Relaxed crystal structures

Ba2Sn2Bi (Cmmm), relaxed in r2SCAN+rVV10:
{"group": "Cmmm", "cell": {"a": 4.706, "b": 15.969, "c": 4.815}, "sites": [["Ba", "4i", 0, 0.1181, 0], ["Sn", "4j", 0, 0.3017, 0.5], ["Bi", "2c", 0.5, 0, 0.5]]}

BaMg2Bi2 (P3m1), relaxed in r2SCAN+rVV10:
{"group": "P3m1", "cell": {"a": 4.859, "c": 8.937}, "sites": [["Mg", "1a", 0, 0, 0.96], ["Ba", "1b", "1/3", "2/3", 0.607], ["Mg", "1c", "2/3", "1/3", 0.1656], ["Bi", "1b", "1/3", "2/3", 0.2199], ["Bi", "1c", "2/3", "1/3", 0.8255]]}

BaMn2Bi2 (P-3m1), relaxed in r2SCAN+rVV10:
{"group": "P-3m1", "cell": {"a": 4.727, "c": 8.169}, "sites": [["Ba", "1a", 0, 0, 0], ["Mn", "2d", "1/3", "2/3", 0.6134], ["Bi", "2d", "1/3", "2/3", 0.2725]]}

Ba4HfBi4 (P-43n), relaxed in r2SCAN+rVV10:
{"group": "P-43n", "cell": {"a": 14.584}, "sites": [["Ba", "8e", 0.3542, 0.3542, 0.3542], ["Ba", "24i", 0.1367, 0.0972, 0.3541], ["Hf", "2a", 0, 0, 0], ["Hf", "6c", 0.25, 0.5, 0], ["Bi", "8e", 0.1118, 0.1118, 0.1118], ["Bi", "24i", 0.1109, 0.3577, 0.383]]}

Ba4TiBi4 (P-43n), relaxed in r2SCAN+rVV10:
{"group": "P-43n", "cell": {"a": 14.449}, "sites": [["Ba", "8e", 0.3548, 0.3548, 0.3548], ["Ba", "24i", 0.1361, 0.0974, 0.3546], ["Ti", "2a", 0, 0, 0], ["Ti", "6c", 0.25, 0.5, 0], ["Bi", "8e", 0.1091, 0.1091, 0.1091], ["Bi", "24i", 0.1084, 0.355, 0.3858]]}

Ba4TiBi4 (P42/nmc), relaxed in r2SCAN+rVV10:
{"group": "P4_2/nmc", "origin": 1, "cell": {"a": 10.121, "c": 7.358}, "sites": [["Ba", "8g", 0, 0.2728, 0.6864], ["Ti", "2a", 0, 0, 0], ["Bi", "8g", 0, 0.2268, 0.2034]]}

Ba4NbBi4 (P42/nmc), relaxed in r2SCAN+rVV10:
{"group": "P4_2/nmc", "origin": 1, "cell": {"a": 10.175, "c": 7.337}, "sites": [["Ba", "8g", 0, 0.2738, 0.693], ["Nb", "2a", 0, 0, 0], ["Bi", "8g", 0, 0.2284, 0.2072]]}

BaMg2Bi2 (I4/mmm), relaxed in r2SCAN+rVV10:
{"group": "I4/mmm", "cell": {"a": 4.625, "c": 14.981}, "sites": [["Ba", "2a", 0, 0, 0], ["Mg", "4d", 0, 0.5, 0.25], ["Bi", "4e", 0, 0, 0.372]]}

Ba4TiBi4 (C2/c), relaxed in r2SCAN+rVV10:
{"group": "C2/c", "cell": {"a": 15.927, "b": 7.299, "c": 14.433, "beta": 116.22}, "sites": [["Ba", "8f", 0.1358, 0.9626, 0.4594], ["Ba", "8f", 0.137, 0.5722, 0.1712], ["Ti", "4e", 0, 0.2683, 0.25], ["Bi", "8f", 0.1151, 0.4784, 0.4134], ["Bi", "8f", 0.1124, 0.0565, 0.1943]]}

Ba4TiBi4 (P-421c), relaxed in r2SCAN+rVV10:
{"group": "P-42_1c", "cell": {"a": 9.601, "c": 8.352}, "sites": [["Ba", "8e", 0.4191, 0.2045, 0.9487], ["Ti", "2a", 0, 0, 0], ["Bi", "8e", 0.0826, 0.2331, 0.1686]]}
